Relaxed surfaces of TaAl8Ag55 (P4/mmm)

Miller indices refer to the conventional cell with roughly a = 11.6 Å, c = 8.2 Å. A slab's termination, or an adsorbate's site, needn't be the most stable one. Unless it was free, the lattice is the bulk crystal's, which may come from another functional.

A (201) slab (110 Ag, 16 Al and 2 Ta atoms), relaxed in r2SCAN with the first 64 atoms held:
128
Lattice="11.6064 0 0 0 19.9126 0 0 0 22.087" pbc="T T F"
Ag 0 1.75 6.199
Ag 2.852 1.68 6.245
Ag 8.754 1.68 6.245
Ag 2.854 6.582 6.211
Ag 8.753 6.582 6.211
Al 1.454 9.007 6.203
Al 10.152 9.007 6.203
Ag 5.803 1.617 6.273
Ag 4.322 4.112 6.267
Ag 7.284 4.112 6.267
Al 1.404 4.178 6.266
Al 10.202 4.178 6.266
Ag 5.803 6.593 6.302
Ag 4.312 9.063 6.265
Ag 7.294 9.063 6.265
Ag 0 11.459 6.317
Ag 2.817 11.472 6.323
Ag 5.803 11.542 6.281
Ag 8.789 11.472 6.323
Ag 1.452 13.983 6.3
Ag 4.341 14.015 6.277
Ag 7.265 14.015 6.277
Ag 10.154 13.983 6.3
Ag 0 16.518 6.299
Ag 2.898 16.522 6.295
Ag 5.803 16.524 6.278
Ag 8.708 16.522 6.295
Ag 1.444 19.045 6.284
Ag 4.341 19.045 6.272
Ag 7.266 19.045 6.272
Ag 10.163 19.045 6.284
Ta 0 6.654 6.42
Ag 1.453 2.399 8.602
Ag 4.347 2.397 8.63
Ag 7.259 2.397 8.63
Ag 10.153 2.399 8.602
Ag 0 4.883 8.634
Ag 2.873 4.899 8.61
Ag 5.803 4.894 8.617
Ag 8.734 4.899 8.61
Al 1.438 7.341 8.596
Al 10.168 7.341 8.596
Ag 4.323 7.382 8.644
Ag 7.283 7.382 8.644
Ag 0 9.861 8.634
Ag 2.808 9.861 8.634
Ag 5.803 9.861 8.634
Ag 8.798 9.861 8.634
Ag 4.323 12.34 8.624
Ag 7.283 12.34 8.624
Ag 0 14.839 8.634
Ag 4.347 17.325 8.638
Ag 7.259 17.325 8.638
Ag 0 19.817 8.634
Ag 2.909 19.817 8.634
Ag 5.803 19.817 8.634
Ag 8.698 19.817 8.634
Al 1.438 12.38 8.672
Al 10.168 12.38 8.672
Ag 2.873 14.822 8.657
Ag 5.803 14.827 8.651
Ag 8.734 14.822 8.657
Ag 1.453 17.322 8.665
Ag 10.153 17.322 8.665
Ag 0 8.237 10.926
Ag 2.843 8.214 10.939
Ag 8.763 8.214 10.939
Ta 0 13.154 10.946
Al 1.427 15.611 10.923
Al 10.18 15.611 10.923
Ag 1.443 0.663 10.969
Ag 4.345 0.693 10.982
Ag 7.261 0.693 10.982
Ag 10.163 0.663 10.969
Ag 0 3.179 10.994
Ag 2.889 3.187 10.98
Ag 5.803 3.196 10.985
Ag 8.717 3.187 10.98
Ag 1.449 5.721 10.976
Ag 4.347 5.689 10.98
Ag 7.259 5.689 10.98
Ag 10.157 5.721 10.976
Ag 5.803 8.178 10.99
Al 1.434 10.713 11.012
Ag 4.317 10.656 10.974
Ag 7.289 10.656 10.974
Al 10.172 10.713 11.012
Ag 5.803 13.146 11.002
Ag 2.898 13.15 10.953
Ag 8.709 13.15 10.953
Ag 4.321 15.634 10.991
Ag 7.285 15.634 10.991
Ag 0 18.035 11.028
Ag 2.855 18.069 11.003
Ag 5.803 18.13 10.995
Ag 8.751 18.069 11.003
Al 1.479 14.008 13.248
Al 10.128 14.008 13.248
Ag 2.859 1.46 13.344
Ag 5.803 1.482 13.338
Ag 8.747 1.46 13.344
Ag 1.437 3.989 13.335
Ag 4.346 3.982 13.335
Ag 7.26 3.982 13.335
Ag 10.169 3.989 13.335
Ag 0 6.524 13.33
Ag 2.896 6.511 13.33
Ag 5.803 6.501 13.329
Ag 8.71 6.511 13.33
Ag 4.341 9.007 13.338
Ag 7.265 9.007 13.338
Ag 1.441 9.053 13.313
Ag 10.165 9.053 13.313
Ag 2.859 11.524 13.325
Ag 5.803 11.489 13.324
Ag 8.748 11.524 13.325
Ag 5.803 16.443 13.315
Al 1.439 18.925 13.281
Ag 4.295 18.899 13.344
Ag 7.312 18.899 13.344
Al 10.168 18.925 13.281
Ag 0 1.367 13.388
Ag 0 11.606 13.385
Ag 4.302 13.975 13.373
Ag 7.304 13.975 13.373
Ag 0 16.382 13.38
Ag 2.795 16.421 13.365
Ag 8.812 16.421 13.365

A (201) slab (110 Ag, 16 Al and 2 Ta atoms), relaxed in r2SCAN with the first 64 atoms held:
128
Lattice="11.6064 0 0 0 19.9126 0 0 0 22.087" pbc="T T F"
Ag 0 1.372 6.173
Ag 2.866 1.464 6.216
Ag 5.803 1.486 6.232
Ag 8.741 1.464 6.216
Ag 1.436 3.986 6.241
Ag 4.346 3.98 6.243
Ag 7.26 3.98 6.243
Ag 10.17 3.986 6.241
Ag 4.341 9.001 6.243
Ag 7.266 9.001 6.243
Ag 2.86 11.515 6.248
Ag 8.746 11.515 6.248
Ag 0 11.591 6.183
Ag 4.31 13.976 6.204
Ag 7.297 13.976 6.204
Ag 0 16.367 6.202
Ag 2.798 16.421 6.198
Ag 8.808 16.421 6.198
Ag 4.303 18.903 6.227
Ag 7.303 18.903 6.227
Ag 0 6.518 6.259
Ag 2.895 6.506 6.254
Ag 5.803 6.496 6.25
Ag 8.711 6.506 6.254
Ag 1.441 9.043 6.276
Ag 10.166 9.043 6.276
Ag 5.803 11.489 6.262
Al 1.488 13.999 6.3
Al 10.118 13.999 6.3
Ag 5.803 16.448 6.263
Al 1.44 18.93 6.267
Al 10.166 18.93 6.267
Ag 0 18.071 8.519
Ag 2.838 18.089 8.544
Ag 8.769 18.089 8.544
Ag 1.453 0.674 8.58
Ag 4.347 0.7 8.591
Ag 7.259 0.7 8.591
Ag 10.153 0.674 8.58
Ag 0 3.191 8.595
Ag 2.881 3.191 8.595
Ag 5.803 3.191 8.595
Ag 8.725 3.191 8.595
Ag 1.453 5.708 8.611
Ag 4.347 5.683 8.6
Ag 7.259 5.683 8.6
Ag 10.153 5.708 8.611
Ag 2.838 8.207 8.647
Ag 5.803 8.165 8.59
Ag 8.769 8.207 8.647
Ag 4.323 10.646 8.602
Ag 7.283 10.646 8.602
Al 1.438 10.704 8.579
Al 10.168 10.704 8.579
Ta 0 13.148 8.595
Ag 2.901 13.148 8.595
Ag 5.803 13.148 8.595
Ag 8.705 13.148 8.595
Al 1.438 15.591 8.612
Ag 4.323 15.649 8.589
Ag 7.283 15.649 8.589
Al 10.168 15.591 8.612
Ag 5.803 18.13 8.601
Ag 0 8.224 8.672
Ag 1.452 2.402 10.94
Ag 4.351 2.418 10.942
Ag 7.255 2.418 10.942
Ag 10.155 2.402 10.94
Ag 0 4.873 10.898
Al 1.461 7.353 10.894
Ag 4.312 7.393 10.947
Ag 7.294 7.393 10.947
Al 10.145 7.353 10.894
Ag 2.81 9.876 10.92
Ag 8.796 9.876 10.92
Al 1.437 12.34 10.904
Al 10.169 12.34 10.904
Ag 0 14.793 10.946
Ag 2.879 14.808 10.925
Ag 5.803 14.829 10.934
Ag 8.728 14.808 10.925
Ag 1.455 17.311 10.91
Ag 4.354 17.324 10.94
Ag 7.252 17.324 10.94
Ag 10.152 17.311 10.91
Ag 0 19.822 10.947
Ag 2.912 19.827 10.943
Ag 8.694 19.827 10.943
Ag 2.866 4.923 10.974
Ag 5.803 4.907 10.961
Ag 8.741 4.923 10.974
Ag 0 9.784 11.002
Ag 5.803 9.862 10.956
Ag 4.322 12.342 10.957
Ag 7.284 12.342 10.957
Ag 5.803 19.824 10.953
Ta 0 6.667 13.074
Ag 5.803 1.626 13.298
Ag 2.848 1.69 13.314
Ag 8.758 1.69 13.314
Ag 4.32 4.123 13.309
Ag 7.287 4.123 13.309
Al 1.397 4.184 13.287
Al 10.209 4.184 13.287
Ag 5.803 6.601 13.276
Ag 4.31 9.069 13.317
Ag 7.296 9.069 13.317
Ag 0 11.459 13.263
Ag 2.816 11.469 13.254
Ag 5.803 11.545 13.302
Ag 8.791 11.469 13.254
Ag 1.455 13.979 13.283
Ag 4.343 14.016 13.309
Ag 7.264 14.016 13.309
Ag 10.151 13.979 13.283
Ag 0 16.51 13.269
Ag 2.899 16.521 13.279
Ag 5.803 16.527 13.305
Ag 8.707 16.521 13.279
Ag 1.444 19.043 13.287
Ag 4.339 19.05 13.305
Ag 7.267 19.05 13.305
Ag 10.162 19.043 13.287
Ag 0 1.758 13.353
Ag 2.842 6.592 13.364
Ag 8.764 6.592 13.364
Al 1.463 9.002 13.366
Al 10.143 9.002 13.366

A (201) slab with H2O added as an adsorbate (110 Ag, 16 Al, 2 H, 1 O and 2 Ta atoms), relaxed in r2SCAN with the first 64 atoms held:
131
Lattice="11.6064 0 0 0 19.9126 0 0 0 22.087" pbc="T T F"
Ag 0 1.372 6.173
Ag 2.866 1.464 6.216
Ag 5.803 1.486 6.232
Ag 8.741 1.464 6.216
Ag 1.436 3.986 6.241
Ag 4.346 3.98 6.243
Ag 7.26 3.98 6.243
Ag 10.17 3.986 6.241
Ag 4.341 9.001 6.243
Ag 7.266 9.001 6.243
Ag 2.86 11.515 6.248
Ag 8.746 11.515 6.248
Ag 0 11.591 6.183
Ag 4.31 13.976 6.204
Ag 7.297 13.976 6.204
Ag 0 16.367 6.202
Ag 2.798 16.421 6.198
Ag 8.808 16.421 6.198
Ag 4.303 18.903 6.227
Ag 7.303 18.903 6.227
Ag 0 6.518 6.259
Ag 2.895 6.506 6.254
Ag 5.803 6.496 6.25
Ag 8.711 6.506 6.254
Ag 1.441 9.043 6.276
Ag 10.166 9.043 6.276
Ag 5.803 11.489 6.262
Al 1.488 13.999 6.3
Al 10.118 13.999 6.3
Ag 5.803 16.448 6.263
Al 1.44 18.93 6.267
Al 10.166 18.93 6.267
Ag 0 18.071 8.519
Ag 2.838 18.089 8.544
Ag 8.769 18.089 8.544
Ag 1.453 0.674 8.58
Ag 4.347 0.7 8.591
Ag 7.259 0.7 8.591
Ag 10.153 0.674 8.58
Ag 0 3.191 8.595
Ag 2.881 3.191 8.595
Ag 5.803 3.191 8.595
Ag 8.725 3.191 8.595
Ag 1.453 5.708 8.611
Ag 4.347 5.683 8.6
Ag 7.259 5.683 8.6
Ag 10.153 5.708 8.611
Ag 2.838 8.207 8.647
Ag 5.803 8.165 8.59
Ag 8.769 8.207 8.647
Ag 4.323 10.646 8.602
Ag 7.283 10.646 8.602
Al 1.438 10.704 8.579
Al 10.168 10.704 8.579
Ta 0 13.148 8.595
Ag 2.901 13.148 8.595
Ag 5.803 13.148 8.595
Ag 8.705 13.148 8.595
Al 1.438 15.591 8.612
Ag 4.323 15.649 8.589
Ag 7.283 15.649 8.589
Al 10.168 15.591 8.612
Ag 5.803 18.13 8.601
Ag 0 8.224 8.672
Ag 1.444 2.425 10.938
Ag 4.352 2.413 10.94
Ag 7.254 2.413 10.94
Ag 10.162 2.425 10.938
Ag 0 4.948 10.939
Al 1.443 7.352 10.946
Ag 4.317 7.396 10.936
Ag 7.289 7.396 10.936
Al 10.163 7.352 10.946
Ag 0 9.865 10.932
Ag 2.808 9.867 10.923
Ag 8.799 9.867 10.923
Al 1.452 12.36 10.912
Al 10.154 12.36 10.912
Ag 0 14.793 10.945
Ag 2.881 14.812 10.924
Ag 5.803 14.828 10.932
Ag 8.725 14.812 10.924
Ag 1.456 17.312 10.914
Ag 4.355 17.32 10.942
Ag 7.252 17.32 10.942
Ag 10.151 17.312 10.914
Ag 0 19.831 10.945
Ag 2.91 19.828 10.938
Ag 8.696 19.828 10.938
Ag 2.88 4.918 10.953
Ag 5.803 4.912 10.962
Ag 8.726 4.918 10.953
Ag 5.803 9.863 10.954
Ag 4.322 12.341 10.952
Ag 7.285 12.341 10.952
Ag 5.803 19.819 10.952
Al 1.413 4.174 13.24
Al 10.193 4.174 13.24
Ag 5.803 1.619 13.298
Ag 2.849 1.683 13.305
Ag 8.758 1.683 13.305
Ag 0 1.75 13.345
Ag 4.327 4.115 13.305
Ag 7.28 4.115 13.305
Ag 2.871 6.583 13.338
Ag 5.803 6.6 13.286
Ag 8.736 6.583 13.338
Ta 0 6.666 13.272
Al 1.473 9.014 13.289
Al 10.133 9.014 13.289
Ag 4.317 9.068 13.319
Ag 7.29 9.068 13.319
Ag 0 11.463 13.251
Ag 2.826 11.478 13.253
Ag 5.803 11.546 13.302
Ag 8.781 11.478 13.253
Ag 1.453 13.981 13.291
Ag 4.341 14.015 13.306
Ag 7.265 14.015 13.306
Ag 10.153 13.981 13.291
Ag 0 16.507 13.27
Ag 2.899 16.517 13.286
Ag 5.803 16.521 13.311
Ag 8.708 16.517 13.286
Ag 1.444 19.041 13.282
Ag 4.339 19.041 13.304
Ag 7.267 19.041 13.304
Ag 10.163 19.041 13.282
O 0 6.686 15.56
H 0.777 6.212 15.882
H 10.829 6.212 15.882

A (201) slab with H2O added as an adsorbate (110 Ag, 16 Al, 2 H, 1 O and 2 Ta atoms), relaxed in r2SCAN with the first 64 atoms held:
131
Lattice="11.6064 0 0 0 19.9126 0 0 0 22.087" pbc="T T F"
Ag 0 1.372 6.173
Ag 2.866 1.464 6.216
Ag 5.803 1.486 6.232
Ag 8.741 1.464 6.216
Ag 1.436 3.986 6.241
Ag 4.346 3.98 6.243
Ag 7.26 3.98 6.243
Ag 10.17 3.986 6.241
Ag 4.341 9.001 6.243
Ag 7.266 9.001 6.243
Ag 2.86 11.515 6.248
Ag 8.746 11.515 6.248
Ag 0 11.591 6.183
Ag 4.31 13.976 6.204
Ag 7.297 13.976 6.204
Ag 0 16.367 6.202
Ag 2.798 16.421 6.198
Ag 8.808 16.421 6.198
Ag 4.303 18.903 6.227
Ag 7.303 18.903 6.227
Ag 0 6.518 6.259
Ag 2.895 6.506 6.254
Ag 5.803 6.496 6.25
Ag 8.711 6.506 6.254
Ag 1.441 9.043 6.276
Ag 10.166 9.043 6.276
Ag 5.803 11.489 6.262
Al 1.488 13.999 6.3
Al 10.118 13.999 6.3
Ag 5.803 16.448 6.263
Al 1.44 18.93 6.267
Al 10.166 18.93 6.267
Ag 0 18.071 8.519
Ag 2.838 18.089 8.544
Ag 8.769 18.089 8.544
Ag 1.453 0.674 8.58
Ag 4.347 0.7 8.591
Ag 7.259 0.7 8.591
Ag 10.153 0.674 8.58
Ag 0 3.191 8.595
Ag 2.881 3.191 8.595
Ag 5.803 3.191 8.595
Ag 8.725 3.191 8.595
Ag 1.453 5.708 8.611
Ag 4.347 5.683 8.6
Ag 7.259 5.683 8.6
Ag 10.153 5.708 8.611
Ag 2.838 8.207 8.647
Ag 5.803 8.165 8.59
Ag 8.769 8.207 8.647
Ag 4.323 10.646 8.602
Ag 7.283 10.646 8.602
Al 1.438 10.704 8.579
Al 10.168 10.704 8.579
Ta 0 13.148 8.595
Ag 2.901 13.148 8.595
Ag 5.803 13.148 8.595
Ag 8.705 13.148 8.595
Al 1.438 15.591 8.612
Ag 4.323 15.649 8.589
Ag 7.283 15.649 8.589
Al 10.168 15.591 8.612
Ag 5.803 18.13 8.601
Ag 0 8.224 8.672
Ag 1.45 2.399 10.939
Ag 4.35 2.42 10.944
Ag 7.252 2.415 10.943
Ag 10.154 2.396 10.94
Ag 11.599 4.866 10.894
Al 1.471 7.351 10.884
Ag 4.318 7.391 10.942
Ag 7.294 7.392 10.946
Al 10.15 7.356 10.89
Ag 2.814 9.869 10.922
Ag 8.804 9.877 10.921
Al 1.433 12.324 10.899
Al 10.177 12.327 10.911
Ag 2.876 14.795 10.927
Ag 5.801 14.821 10.935
Ag 8.728 14.797 10.925
Ag 1.456 17.299 10.911
Ag 4.354 17.314 10.943
Ag 7.25 17.314 10.943
Ag 10.151 17.298 10.91
Ag -0.001 19.814 10.944
Ag 2.912 19.822 10.942
Ag 8.692 19.82 10.942
Ag 2.859 4.924 10.981
Ag 5.8 4.909 10.965
Ag 8.738 4.918 10.975
Ag 0.016 9.748 11.039
Ag 5.808 9.855 10.956
Ag 4.321 12.334 10.955
Ag 7.281 12.337 10.958
Ag 0.002 14.776 10.952
Ag 5.801 19.82 10.952
Ta 0.014 6.666 13.056
Ag 2.805 11.451 13.243
Ag 5.799 1.625 13.298
Ag 2.847 1.689 13.313
Ag 8.756 1.688 13.314
Ag 4.313 4.136 13.314
Ag 7.277 4.125 13.312
Al 1.405 4.171 13.286
Al 10.207 4.169 13.282
Ag 5.8 6.603 13.29
Ag 4.314 9.067 13.318
Ag 7.301 9.059 13.324
Ag 0.002 11.44 13.27
Ag 5.797 11.534 13.307
Ag 8.787 11.464 13.257
Ag 1.452 13.965 13.298
Ag 4.337 14.002 13.312
Ag 7.262 14.003 13.31
Ag 10.152 13.968 13.291
Ag 2.896 16.505 13.284
Ag 5.802 16.513 13.308
Ag 8.706 16.507 13.282
Ag 11.605 16.497 13.27
Ag 1.443 19.032 13.28
Ag 4.339 19.038 13.302
Ag 7.264 19.04 13.303
Ag 10.16 19.033 13.282
Ag -0.001 1.748 13.354
Ag 2.826 6.627 13.354
Ag 8.775 6.584 13.358
Al 10.142 8.989 13.369
Al 1.411 9.001 13.706
O 1.593 9.23 15.737
H 2.134 10.009 15.937
H 2.032 8.466 16.14

A (201) slab with NH3 added as an adsorbate (110 Ag, 16 Al, 3 H, 1 N and 2 Ta atoms), relaxed in r2SCAN with the first 64 atoms held:
132
Lattice="11.6064 0 0 0 19.9126 0 0 0 22.087" pbc="T T F"
Ag 0 1.372 6.173
Ag 2.866 1.464 6.216
Ag 5.803 1.486 6.232
Ag 8.741 1.464 6.216
Ag 1.436 3.986 6.241
Ag 4.346 3.98 6.243
Ag 7.26 3.98 6.243
Ag 10.17 3.986 6.241
Ag 4.341 9.001 6.243
Ag 7.266 9.001 6.243
Ag 2.86 11.515 6.248
Ag 8.746 11.515 6.248
Ag 0 11.591 6.183
Ag 4.31 13.976 6.204
Ag 7.297 13.976 6.204
Ag 0 16.367 6.202
Ag 2.798 16.421 6.198
Ag 8.808 16.421 6.198
Ag 4.303 18.903 6.227
Ag 7.303 18.903 6.227
Ag 0 6.518 6.259
Ag 2.895 6.506 6.254
Ag 5.803 6.496 6.25
Ag 8.711 6.506 6.254
Ag 1.441 9.043 6.276
Ag 10.166 9.043 6.276
Ag 5.803 11.489 6.262
Al 1.488 13.999 6.3
Al 10.118 13.999 6.3
Ag 5.803 16.448 6.263
Al 1.44 18.93 6.267
Al 10.166 18.93 6.267
Ag 0 18.071 8.519
Ag 2.838 18.089 8.544
Ag 8.769 18.089 8.544
Ag 1.453 0.674 8.58
Ag 4.347 0.7 8.591
Ag 7.259 0.7 8.591
Ag 10.153 0.674 8.58
Ag 0 3.191 8.595
Ag 2.881 3.191 8.595
Ag 5.803 3.191 8.595
Ag 8.725 3.191 8.595
Ag 1.453 5.708 8.611
Ag 4.347 5.683 8.6
Ag 7.259 5.683 8.6
Ag 10.153 5.708 8.611
Ag 2.838 8.207 8.647
Ag 5.803 8.165 8.59
Ag 8.769 8.207 8.647
Ag 4.323 10.646 8.602
Ag 7.283 10.646 8.602
Al 1.438 10.704 8.579
Al 10.168 10.704 8.579
Ta 0 13.148 8.595
Ag 2.901 13.148 8.595
Ag 5.803 13.148 8.595
Ag 8.705 13.148 8.595
Al 1.438 15.591 8.612
Ag 4.323 15.649 8.589
Ag 7.283 15.649 8.589
Al 10.168 15.591 8.612
Ag 5.803 18.13 8.601
Ag 0 8.224 8.672
Ag 1.443 2.426 10.939
Ag 4.352 2.412 10.939
Ag 7.254 2.412 10.939
Ag 10.163 2.426 10.938
Ag 2.88 4.916 10.948
Ag 8.726 4.917 10.948
Ag 0 4.954 10.944
Al 1.44 7.354 10.948
Ag 4.321 7.397 10.931
Ag 7.286 7.397 10.932
Al 10.166 7.354 10.947
Ag 0 9.88 10.925
Ag 2.807 9.865 10.924
Ag 8.799 9.866 10.923
Al 1.454 12.365 10.912
Al 10.152 12.365 10.912
Ag 0 14.794 10.946
Ag 2.882 14.814 10.924
Ag 5.803 14.826 10.933
Ag 8.725 14.813 10.924
Ag 1.456 17.312 10.914
Ag 4.356 17.32 10.943
Ag 7.251 17.319 10.943
Ag 10.151 17.311 10.914
Ag 0 19.83 10.944
Ag 2.91 19.827 10.938
Ag 8.696 19.827 10.938
Ag 5.803 4.911 10.961
Ag 5.803 9.864 10.954
Ag 4.32 12.341 10.953
Ag 7.286 12.341 10.953
Ag 5.803 19.818 10.952
Al 1.41 4.175 13.246
Al 10.194 4.173 13.24
Ag 5.803 1.619 13.297
Ag 0 1.745 13.343
Ag 2.848 1.682 13.305
Ag 8.758 1.681 13.304
Ag 4.325 4.114 13.303
Ag 7.282 4.114 13.303
Ag 2.876 6.583 13.316
Ag 5.804 6.6 13.284
Ag 8.733 6.583 13.32
Ta 0 6.654 13.309
Al 1.469 9.011 13.275
Al 10.135 9.013 13.27
Ag 4.316 9.068 13.318
Ag 7.29 9.068 13.318
Ag 0 11.463 13.254
Ag 2.825 11.478 13.255
Ag 5.803 11.545 13.303
Ag 8.78 11.479 13.255
Ag 1.454 13.98 13.292
Ag 4.341 14.014 13.307
Ag 7.265 14.014 13.307
Ag 10.153 13.98 13.292
Ag 0 16.506 13.271
Ag 2.899 16.515 13.287
Ag 5.803 16.519 13.311
Ag 8.708 16.515 13.287
Ag 1.445 19.039 13.282
Ag 4.339 19.04 13.304
Ag 7.267 19.04 13.304
Ag 10.162 19.039 13.282
N 0.007 6.69 15.615
H 10.865 6.113 15.982
H 0.885 6.328 15.969
H 11.492 7.627 15.98

A (201) slab with NH3 added as an adsorbate (110 Ag, 16 Al, 3 H, 1 N and 2 Ta atoms), relaxed in r2SCAN with the first 64 atoms held:
132
Lattice="11.6064 0 0 0 19.9126 0 0 0 22.087" pbc="T T F"
Ag 0 1.75 6.199
Ag 2.852 1.68 6.245
Ag 8.754 1.68 6.245
Ag 2.854 6.582 6.211
Ag 8.753 6.582 6.211
Al 1.454 9.007 6.203
Al 10.152 9.007 6.203
Ag 5.803 1.617 6.273
Ag 4.322 4.112 6.267
Ag 7.284 4.112 6.267
Al 1.404 4.178 6.266
Al 10.202 4.178 6.266
Ag 5.803 6.593 6.302
Ag 4.312 9.063 6.265
Ag 7.294 9.063 6.265
Ag 0 11.459 6.317
Ag 2.817 11.472 6.323
Ag 5.803 11.542 6.281
Ag 8.789 11.472 6.323
Ag 1.452 13.983 6.3
Ag 4.341 14.015 6.277
Ag 7.265 14.015 6.277
Ag 10.154 13.983 6.3
Ag 0 16.518 6.299
Ag 2.898 16.522 6.295
Ag 5.803 16.524 6.278
Ag 8.708 16.522 6.295
Ag 1.444 19.045 6.284
Ag 4.341 19.045 6.272
Ag 7.266 19.045 6.272
Ag 10.163 19.045 6.284
Ta 0 6.654 6.42
Ag 1.453 2.399 8.602
Ag 4.347 2.397 8.63
Ag 7.259 2.397 8.63
Ag 10.153 2.399 8.602
Ag 0 4.883 8.634
Ag 2.873 4.899 8.61
Ag 5.803 4.894 8.617
Ag 8.734 4.899 8.61
Al 1.438 7.341 8.596
Al 10.168 7.341 8.596
Ag 4.323 7.382 8.644
Ag 7.283 7.382 8.644
Ag 0 9.861 8.634
Ag 2.808 9.861 8.634
Ag 5.803 9.861 8.634
Ag 8.798 9.861 8.634
Ag 4.323 12.34 8.624
Ag 7.283 12.34 8.624
Ag 0 14.839 8.634
Ag 4.347 17.325 8.638
Ag 7.259 17.325 8.638
Ag 0 19.817 8.634
Ag 2.909 19.817 8.634
Ag 5.803 19.817 8.634
Ag 8.698 19.817 8.634
Al 1.438 12.38 8.672
Al 10.168 12.38 8.672
Ag 2.873 14.822 8.657
Ag 5.803 14.827 8.651
Ag 8.734 14.822 8.657
Ag 1.453 17.322 8.665
Ag 10.153 17.322 8.665
Ag 0.008 8.239 10.927
Ag 2.848 8.21 10.941
Ag 8.769 8.214 10.939
Ag 2.886 13.141 10.939
Al 1.423 15.619 10.894
Ag 1.446 0.674 10.968
Ag 4.344 0.696 10.981
Ag 7.261 0.698 10.98
Ag 10.164 0.676 10.969
Ag 0.002 3.183 10.992
Ag 2.892 3.192 10.98
Ag 5.805 3.198 10.983
Ag 8.718 3.19 10.979
Ag 1.453 5.723 10.979
Ag 4.354 5.689 10.98
Ag 7.262 5.692 10.982
Ag 10.159 5.723 10.978
Ag 5.805 8.174 10.989
Ag 4.318 10.65 10.974
Ag 7.279 10.649 10.954
Al 1.441 10.722 10.979
Al 10.17 10.704 10.979
Ag 5.792 13.142 10.986
Ag 8.7 13.165 10.965
Ta 11.571 13.192 11.024
Ag 4.319 15.632 10.993
Ag 7.268 15.645 10.973
Al 10.157 15.625 10.958
Ag -0.001 18.063 11.013
Ag 2.855 18.074 11.005
Ag 5.8 18.135 10.996
Ag 8.747 18.086 10.991
Al 1.563 14.006 13.207
Ag 2.86 1.458 13.344
Ag 5.805 1.484 13.334
Ag 8.752 1.455 13.342
Ag 1.439 3.98 13.337
Ag 4.35 3.979 13.335
Ag 7.264 3.978 13.334
Ag 10.173 3.98 13.335
Ag 0.004 6.511 13.33
Ag 2.906 6.498 13.333
Ag 5.81 6.499 13.335
Ag 8.713 6.5 13.337
Ag 1.462 9.018 13.325
Ag 4.354 8.996 13.339
Ag 7.272 8.994 13.332
Ag 10.171 9.018 13.327
Ag 0.034 11.517 13.305
Ag 2.88 11.505 13.326
Ag 5.82 11.482 13.315
Ag 8.754 11.486 13.258
Ag 7.301 13.973 13.347
Ag 0.019 16.346 13.275
Ag 5.813 16.446 13.325
Ag 8.806 16.426 13.342
Al 1.449 18.919 13.28
Ag 4.307 18.902 13.347
Ag 7.307 18.903 13.344
Al 10.168 18.898 13.283
Ag 0.002 1.347 13.392
Ag 4.325 13.967 13.366
Al 10.128 13.994 13.428
Ag 2.817 16.43 13.384
N 10.309 13.815 15.495
H 9.696 13.081 15.843
H 11.257 13.595 15.795
H 10.036 14.689 15.938
